Relaxed structures from a DFT study of a Si dangling bond (backed by three C) near the interface of nitrided SiO2 on the polar faces of 4H-SiC

They can include metastable forms and reference structures, such as a clean host or a free molecule. Learned potentials proposed many of the starting structures, and made any amorphous part.

A reaction's end (C83H3N13O62Si122), relaxed in HSE06:
283
Lattice="11.0972 0 0 -0.4268 11.089 0 -0.4669 -0.38 26.8402" pbc="T T T"
C 7.993 0.696 0.564
C 2.033 2.058 0.731
C 3.289 7.289 0.707
C 0.203 7.941 0.691
C 10.131 2.936 0.821
C 6.337 6.516 0.765
N 5.009 1.375 0.948
C 1.215 5.057 0.884
N 8.374 8.784 0.91
N 5.407 9.564 0.892
N 10.546 10.967 0.92
N 7.097 3.606 0.993
N 4.195 4.282 0.996
N 9.248 5.821 1.028
N 2.452 10.247 0.963
Si 9.733 1.13 1.332
Si 5.027 7.852 1.307
Si 1.992 8.547 1.348
Si 10.047 9.284 1.316
Si 7.105 10.003 1.28
Si 1.579 0.321 1.381
Si 6.684 1.9 1.372
Si 3.763 2.587 1.387
Si 0.767 3.33 1.445
Si 2.947 5.514 1.446
Si 8.047 7.074 1.424
Si 4.141 10.756 1.387
Si 8.776 4.134 1.454
Si 5.844 4.775 1.456
Si -0.161 6.247 1.485
C 9.685 1.131 3.23
C 4.993 7.772 3.216
C 1.992 8.495 3.242
C 10.126 9.237 3.224
C 7.13 10.028 3.202
C 1.579 0.378 3.265
C 6.712 1.854 3.259
C 3.714 2.59 3.276
C 0.747 3.332 3.308
C 8.832 4.086 3.316
C 5.857 4.828 3.318
C 2.883 5.564 3.309
C -0.12 6.287 3.333
C 7.978 7.056 3.294
C 4.143 10.732 3.268
Si 6.278 0.139 3.895
Si 3.288 0.868 3.907
Si 0.301 1.603 3.899
Si 8.408 2.351 3.904
Si 5.428 3.089 3.913
Si 2.455 3.828 3.926
Si 10.548 4.56 3.936
Si 7.557 5.328 3.937
Si 4.584 6.062 3.92
Si 1.591 6.786 3.921
Si 9.689 7.537 3.919
Si 6.699 8.297 3.876
Si 3.709 9.004 3.878
Si 0.722 9.737 3.886
Si 8.839 10.485 3.861
C 6.277 0.138 5.791
C 3.291 0.873 5.797
C 0.301 1.607 5.786
C 8.413 2.35 5.793
C 5.434 3.094 5.798
C 2.448 3.834 5.806
C 10.549 4.569 5.811
C 7.558 5.325 5.813
C 4.581 6.064 5.803
C 1.588 6.791 5.806
C 9.687 7.538 5.801
C 6.695 8.283 5.779
C 3.711 9.003 5.782
C 0.727 9.736 5.78
C 8.836 10.479 5.763
Si 1.582 0.369 6.404
Si 9.69 1.109 6.4
Si 6.708 1.86 6.424
Si 3.729 2.6 6.417
Si 0.736 3.335 6.414
Si 8.833 4.084 6.412
Si 5.853 4.825 6.429
Si 2.877 5.563 6.42
Si -0.128 6.305 6.415
Si 7.979 7.051 6.427
Si 4.995 7.785 6.426
Si 2.008 8.514 6.428
Si 10.117 9.258 6.419
Si 7.129 9.998 6.415
Si 4.142 10.728 6.42
C 1.585 0.366 8.281
C 9.689 1.106 8.276
C 6.707 1.864 8.31
C 3.734 2.606 8.292
C 0.735 3.338 8.293
C 8.827 4.091 8.281
C 5.849 4.825 8.315
C 2.879 5.564 8.294
C -0.133 6.312 8.287
C 7.981 7.048 8.316
C 4.994 7.78 8.313
C 2.006 8.514 8.321
C 10.118 9.263 8.31
C 7.127 9.996 8.306
C 4.141 10.728 8.314
Si -0.117 -0.102 8.935
Si 7.986 0.63 8.94
Si 4.998 1.367 8.94
Si 2.035 2.08 8.884
Si 10.091 2.84 8.866
Si 7.131 3.595 8.938
Si 4.145 4.33 8.948
Si 1.164 5.1 8.887
Si 9.268 5.808 8.934
Si 8.41 8.774 8.949
Si 6.274 6.551 8.952
Si 3.288 7.282 8.957
Si 0.293 8.025 8.952
Si 5.422 9.496 8.955
Si 2.431 10.238 8.955
C 2.045 2.072 10.743
C 10.083 2.839 10.715
C 1.165 5.112 10.745
C -0.109 -0.09 10.837
C 7.987 0.634 10.829
C 4.992 1.37 10.832
C 7.138 3.602 10.834
C 9.273 5.806 10.829
C 6.278 6.55 10.845
C 8.414 8.783 10.84
C 5.415 9.486 10.85
C 4.147 4.333 10.856
C 3.281 7.275 10.852
C 0.28 8.024 10.858
C 2.424 10.234 10.863
Si 0.732 3.339 11.135
Si 9.703 1.146 11.434
Si 6.702 1.872 11.437
Si 8.867 4.073 11.43
Si 1.59 0.399 11.496
Si 3.704 2.603 11.453
Si 5.864 4.832 11.469
Si 2.844 5.551 11.48
Si -0.121 6.282 11.479
Si 7.988 7.059 11.457
Si 4.993 7.758 11.516
Si 1.99 8.498 11.48
Si 10.116 9.288 11.471
Si 7.115 9.992 11.485
Si 4.144 10.727 11.46
C 0.732 3.332 12.859
C 9.726 1.18 13.333
C 6.68 1.893 13.308
C 8.012 7.057 13.312
C 7.11 10.013 13.347
C 4.139 10.718 13.348
C 3.683 2.617 13.362
C 8.902 4.061 13.371
C 5.897 4.842 13.402
C 2.818 5.504 13.415
C -0.121 6.259 13.436
C 4.955 7.721 13.401
C 1.968 8.495 13.367
C 10.113 9.326 13.377
C 1.592 0.427 13.482
Si 7.654 5.351 13.846
Si 6.267 0.151 13.938
Si 0.355 1.845 13.882
Si 8.403 2.358 13.919
Si 2.209 3.743 13.869
Si -0.364 4.391 13.884
Si 9.68 7.594 13.923
Si 3.7 8.979 13.916
Si 8.784 10.558 13.938
Si 3.337 0.889 13.994
Si 5.412 3.127 13.97
Si 4.535 5.995 14.035
Si 0.721 9.754 14.047
Si 1.572 6.745 14.063
Si 6.684 8.255 14.245
C 0.737 3.309 15.172
O 3.5 8.964 15.545
O 3.635 0.978 15.623
O 8.375 2.21 15.564
O 7.965 5.444 15.608
N 9.551 7.816 15.647
O 8.573 10.767 15.582
N 6.301 0.428 15.685
N 5.35 3.11 15.741
O 4.488 5.666 15.684
N 0.76 9.459 15.803
N 1.644 6.82 15.851
Si 7.923 0.761 16.18
Si 5.054 1.462 16.279
H 0.721 3.281 16.26
H 7.237 5.221 16.274
Si 2.149 8.465 16.263
Si 9.085 6.424 16.466
Si 4.961 4.488 16.693
O 10.385 5.467 16.693
Si -0.583 8.823 16.681
Si 0.647 6.289 17.168
O 6.255 5.196 17.493
O 0.008 7.693 17.709
O 7.915 0.882 17.763
O 8.243 6.808 17.751
O 2.562 8.447 17.806
O 9.823 9.735 17.819
O 4.902 1.537 17.897
O 3.996 3.985 17.912
Si 6.891 6.354 18.494
O 1.169 5.681 18.599
O 5.923 7.617 18.707
Si 4.019 2.592 18.773
O 0.278 0.706 18.851
O 2.526 2.016 18.963
Si 10.028 10.505 19.217
Si 7.622 0.364 19.25
Si 2.449 8.875 19.34
O 6.036 10.31 19.278
O 2.065 10.445 19.367
Si 1.727 0.771 19.575
Si 5.521 8.827 19.724
O 8.998 -0.27 19.763
O 7.44 5.724 19.861
Si 0.675 6.39 20.017
O 3.932 8.781 19.964
O 7.405 1.695 20.138
O 10.134 6.187 20.098
O 1.41 7.857 20.073
O 4.635 2.774 20.24
O -0.364 9.853 20.561
Si 8.802 5.472 20.721
O 8.933 3.849 20.836
O 6.211 8.459 21.127
O 1.438 0.893 21.176
Si 7.921 2.673 21.33
O 1.181 5.686 21.388
Si 5.143 2.6 21.761
Si 0.225 10.706 21.833
O 6.562 3.37 21.89
O 5.457 1.066 22.182
O 8.529 6.091 22.176
O 7.635 10.393 22.159
O 8.645 1.814 22.495
Si 6.619 9.194 22.492
O 10.539 0.066 22.779
O 4.009 3.113 22.769
O 1.275 9.936 22.796
Si 8.979 0.314 23.009
Si 1.292 5.778 22.994
O 5.342 9.806 23.256
O 7.341 8.125 23.413
O 1.849 4.363 23.501
Si 7.723 6.574 23.471
O 2.331 6.917 23.46
Si 5.301 0.225 23.556
O 6.389 5.685 23.681
O -0.096 6.095 23.746
O 3.742 0.209 23.888
Si 3.188 3.662 24.036
Si 2.042 10.364 24.165
O 8.623 0 24.571
O 4.58 7.315 24.674
O 6.154 0.851 24.799
O 4.187 4.687 24.784
Si 5.287 5.864 24.838
O 8.643 6.51 24.775
Si 2.987 7.522 24.798
O 2.557 9.053 24.927
O 1.519 0.142 25.13
O 2.64 2.545 25.068
Si 10.125 6.037 25.106
O -0.047 2.163 25.232
O 8.285 2.349 25.364
Si 7.615 0.851 25.531
O 9.978 4.462 25.488
Si 1.43 1.658 25.696
Si 9.739 2.904 25.847
O 2.545 6.718 26.141
O -0.309 7.135 26.136
O 6.102 5.881 26.223
H 0.788 4.682 26.635
